Relaxed surfaces of ZnCdGe2As4 (I-4)

Miller indices refer to the conventional cell with roughly a = 5.8 Å, c = 11.2 Å. A slab's termination, or an adsorbate's site, needn't be the most stable one. Unless it was free, the lattice is the bulk crystal's, which may come from another functional.

A (100) slab (16 As, 4 Cd, 8 Ge and 4 Zn atoms), relaxed in r2SCAN+rVV10:
32
Lattice="5.7945 0 0 0 11.2358 0 0 0 25.8345" pbc="T T F"
As 1.03 9.091 7.18
As 5.024 7.335 7.258
Ge 2.94 8.259 8.606
Ge 0.405 5.573 8.666
Cd 2.271 3.646 8.795
Zn 0.326 10.685 8.858
As 4.087 9.983 9.904
As 1.374 1.378 9.972
As 4.483 4.389 10.023
As 1.685 6.95 10.202
Cd 5.745 8.515 11.346
Ge 5.718 2.791 11.393
Ge 2.826 0.075 11.486
Zn 3.027 5.555 11.62
As 4.335 1.41 12.816
As 1.368 4.225 12.841
As 4.357 7.028 13.019
As 1.529 9.843 12.993
Zn 5.665 11.173 14.214
Ge 0.071 5.693 14.348
Ge 2.974 8.409 14.442
Cd 2.946 2.898 14.488
As 1.213 1.332 15.632
As 4.209 10.007 15.811
As 4.604 4.365 15.93
As 1.523 6.996 15.863
Zn 2.571 5.067 16.976
Cd 0.627 9.264 17.039
Ge 5.751 2.641 17.228
Ge 2.493 11.191 17.169
As 3.668 1.718 18.576
As 1.867 3.474 18.654

A (110) slab (12 As, 3 Cd, 6 Ge and 3 Zn atoms), relaxed in r2SCAN+rVV10 with the first 8 atoms held:
24
Lattice="6.9534 0 0 -2.1245 6.6208 0 0 0 24.7419" pbc="T T F"
As 0.124 2.46 11.287
Zn 0 0 11.394
Ge 2.414 3.31 11.394
As 2.525 5.751 11.501
Ge 3.477 0 13.443
As 3.441 2.429 13.431
Cd -1.062 3.31 13.443
As -0.972 5.912 13.455
As 2.505 5.849 6.779
As -0.085 2.519 7.243
Zn 2.13 3.633 7.74
Ge 6.55 0.129 7.759
Cd 1.52 6.57 9.179
Ge -1.062 3.339 9.324
As 3.575 2.575 9.388
As -1.005 5.778 9.354
As 2.548 5.759 15.375
Ge -0.004 0.025 15.491
Zn 2.534 3.29 15.581
As 0.159 2.472 15.651
Ge 5.467 3.459 17.068
Cd 3.183 0.294 17.156
As -1.291 5.799 17.607
As 3.405 2.768 17.864

A (211) slab (20 As, 5 Cd, 10 Ge and 5 Zn atoms), relaxed in r2SCAN+rVV10 with the first 14 atoms held:
40
Lattice="6.9534 0 0 -0.2899 10.7433 0 0 0 26.6337" pbc="T T F"
As 2.235 2.342 11.211
Ge 3.187 8.399 11.609
As 0.863 9.059 11.868
Ge 2.125 4.558 12.24
As 6.788 5.303 12.663
Cd 1.062 0.716 12.871
As 5.566 1.526 13.218
Zn 6.663 7.618 13.503
As 4.359 8.463 13.736
Ge 5.601 3.776 14.134
As 3.278 4.436 14.394
Ge 4.249 10.678 14.765
As 2.249 0.681 15.189
Cd 3.187 6.837 15.397
As 2.175 3.893 7.494
Ge 4.626 4.024 7.455
As 0.742 0.156 7.99
As 6.623 7.127 8.289
Cd 2.826 10.214 8.425
Zn 1.664 5.926 8.8
Ge 1.055 2.391 9.047
As 5.634 2.904 9.359
Ge -0.164 9.109 9.627
Cd 5.765 5.466 10.182
As 4.528 9.93 10.256
As 3.221 6.137 10.709
Zn 4.528 1.548 11.006
As 0.764 7.708 15.584
Zn 2.241 2.98 16.105
As -0.098 3.823 16.283
Ge 0.791 9.811 16.723
As 5.391 10.673 16.96
Ge -0.115 6.124 17.136
Cd 5.096 2.469 17.623
As 4.609 6.846 17.71
Zn 3.868 9.114 17.994
Ge 3 5.355 18.507
As 2.781 3.041 18.586
As 1.664 9.165 18.954
As 1.117 6.725 19.218

A (101) slab (24 As, 6 Cd, 12 Ge and 6 Zn atoms), relaxed in r2SCAN+rVV10 with the first 22 atoms held:
48
Lattice="6.9534 0 0 -2.1245 10.5351 0 0 0 29.83" pbc="T T F"
Zn 4.539 1.107 11.731
Zn 0 6.374 11.731
As 3.512 3.263 12.34
As -1.027 8.531 12.34
Cd 1.062 2.7 13.018
Cd 3.477 7.968 13.018
As -0.124 4.912 13.711
As 2.29 10.179 13.711
Ge 4.539 4.294 14.306
Ge 0 9.561 14.306
As 0.972 1.056 15.035
As 3.386 6.324 15.035
Ge 5.601 0.62 15.593
Ge 1.062 5.887 15.593
As 4.429 2.677 16.137
As -0.11 7.944 16.137
Zn 2.125 2.213 16.881
Zn 4.539 7.481 16.881
As 1.097 4.37 17.49
As 3.512 9.637 17.49
Cd 5.601 3.807 18.168
Cd 1.062 9.074 18.168
As 1.794 6.434 7.39
Cd -0.654 7.065 8.206
Cd 4.215 2.043 8.382
As 2.068 4.122 8.423
As 4.701 9.133 8.377
Ge -0.314 3.128 9.058
Ge 2.537 8.167 9.106
As 1.308 10.374 9.744
As 5.708 5.201 9.952
Ge -1.089 10.026 10.352
Ge 3.368 4.818 10.476
As -0.069 1.58 10.978
As 2.282 6.846 11.107
As 4.379 6.052 18.761
As 2.148 0.85 18.921
Ge 6.841 0.109 19.416
Ge 2.18 5.339 19.433
As 5.534 2.034 20.136
As 0.742 7.231 20.147
Ge 5.276 6.883 20.819
Ge 3.258 1.453 21.106
Zn 2.425 8.485 21.195
As 2.487 3.926 21.429
As 4.655 9.203 21.458
Zn -0.594 3.737 21.618
As 4.534 5.17 22.491

A (102) slab (24 As, 6 Cd, 12 Ge and 6 Zn atoms), relaxed in r2SCAN+rVV10 with the first 16 atoms held:
48
Lattice="5.7945 0 0 0 16.1416 0 0 0 24.6483" pbc="T T F"
As 4.413 14.021 11.223
Ge 0 3.911 11.322
As 4.279 5.83 11.34
Cd 0 7.946 11.322
As 4.262 10.05 11.314
Zn 0 11.981 11.322
Ge 0 16.017 11.322
As 4.43 1.883 11.408
As 1.516 3.87 13.24
Zn 2.897 1.83 13.338
Ge 2.897 5.866 13.338
Ge 2.897 9.901 13.338
Cd 2.897 13.937 13.338
As 1.365 16.041 13.331
As 1.532 7.874 13.425
As 1.381 11.82 13.357
As 4.388 2.06 6.812
As 3.899 14.263 7.03
As 4.291 6 7.185
As 4.184 9.855 7.217
Cd 5.38 12.214 7.609
Ge 5.38 3.928 7.745
Zn 5.321 16.108 7.713
Ge 5.463 7.962 7.932
Cd 3.047 1.902 9.144
As 1.619 7.996 9.248
Ge 2.95 14.066 9.221
As 1.39 3.987 9.324
Zn 2.903 5.908 9.287
Ge 2.899 10.092 9.286
As 1.404 15.986 9.311
As 1.511 12.07 9.363
As 4.366 1.709 15.306
As 4.306 5.924 15.334
As 4.397 9.875 15.312
Ge 5.779 15.839 15.345
Zn 0.076 7.908 15.43
Cd 0.096 3.829 15.478
Ge 0.065 11.856 15.453
As 4.42 13.845 15.454
Ge 2.583 1.726 16.846
Ge 2.463 5.791 16.888
Zn 2.472 13.82 16.903
Cd 2.383 9.737 17.023
As 1.282 15.945 17.421
As 1.123 11.94 17.598
As 1.599 3.707 17.74
As 1.111 7.501 17.673

A (103) slab (32 As, 8 Cd, 16 Ge and 8 Zn atoms), relaxed in r2SCAN+rVV10 with the first 22 atoms held:
64
Lattice="10.7472 0 0 3.1242 11.16 0 0 0 26.9618" pbc="T T F"
As 6.529 2.755 11.514
As 8.091 8.335 11.514
Cd 8.123 0.735 11.908
Cd 9.685 6.315 11.908
As 10.525 1.654 12.311
As 12.087 7.234 12.311
Zn 2.749 5.248 12.695
Zn 4.311 10.828 12.695
As 3.504 0.454 12.996
As 5.066 6.034 12.996
Ge 6.561 4.181 13.481
Ge 8.123 9.761 13.481
As 8.809 4.969 13.957
As 10.371 10.549 13.957
Ge 10.372 3.114 14.267
Ge 11.934 8.694 14.267
As 1.843 4.067 14.659
As 3.405 9.647 14.659
Cd 3.436 2.047 15.054
Cd 4.998 7.627 15.054
As 5.839 2.966 15.457
As 7.401 8.546 15.457
As 7.501 2.533 7.454
Ge 5.162 2.561 7.934
As 8.287 7.512 7.891
As 11.054 1.606 8.185
As 12.566 7.063 8.202
Ge 8.805 0.817 8.515
Cd 3.674 5.099 8.668
Ge 10.261 6.34 8.65
As 6.371 6.221 8.95
As 4.511 0.484 9.085
Cd 5.086 10.979 9.055
Zn 7.274 4.016 9.544
Zn 8.791 9.449 9.457
As 11.174 10.157 9.821
As 9.644 4.519 9.984
Ge 11.317 2.808 10.331
Ge 12.834 8.37 10.292
As 2.804 3.702 10.762
As 4.339 9.195 10.765
Ge 5.93 7.33 11.102
Ge 4.307 1.791 11.162
Zn 7.288 0.962 15.882
Zn 8.749 6.551 15.867
As 9.604 1.771 16.175
As 11.07 7.333 16.151
Ge 1.717 5.396 16.712
Ge 3.493 11.014 16.722
As 3.957 6.278 17.025
As 2.658 0.606 17.112
Ge 5.657 4.605 17.352
Ge 7.328 9.858 17.491
As 9.569 10.88 17.919
As 7.7 5.837 17.95
Cd 11.591 9.151 17.959
Cd 9.422 3.552 18.215
Zn 2.712 2.639 18.457
Zn 4.523 8.165 18.462
Ge 6.883 1.94 18.758
As 11.836 4.422 18.818
As 3.045 10.044 18.885
As 6.897 7.962 19.081
As 4.956 3.264 19.251

A (121) slab (20 As, 5 Cd, 10 Ge and 5 Zn atoms), relaxed in r2SCAN+rVV10 with the first 14 atoms held:
40
Lattice="6.9534 0 0 0.2899 10.7433 0 0 0 26.5999" pbc="T T F"
Zn 2.414 4.623 11.203
As 3.676 9.115 11.554
Ge 1.352 8.464 11.835
As 2.29 2.39 12.24
Ge 6.953 1.563 12.466
As 1.387 6.223 12.772
Cd 5.891 5.404 13.097
As 7.133 10.009 13.298
Zn 4.829 9.246 13.728
As 5.8 2.995 14.079
Ge 3.477 2.344 14.36
As 4.705 7.013 14.765
Ge 2.414 6.186 14.991
As 3.512 0.103 15.297
As 4.502 4.378 7.317
As 4.23 6.871 7.494
As 2.474 0.764 7.84
Ge 2.53 3.09 8.079
Cd 1.802 7.075 8.355
Zn 0.45 0.284 9.05
As 1.084 4.646 9.087
Ge 5.776 3.879 9.398
As 7.132 8.614 9.653
Ge 4.813 7.559 9.86
As 5.811 1.607 10.262
Cd 3.304 0.746 10.434
As 4.696 5.386 10.899
Cd 1.337 10.143 15.64
As 2.255 3.889 15.846
Zn 6.812 3.246 16.357
As 1.114 7.639 16.439
Ge 5.78 6.872 16.991
As 6.828 0.938 17.33
Ge 4.515 0.157 17.556
Zn 2.867 8.01 17.936
Cd 3.843 3.653 17.966
As 6.132 4.802 18.135
As 5.017 8.629 18.59
As 3.318 1.415 19.278
Ge 0.921 1.717 19.389
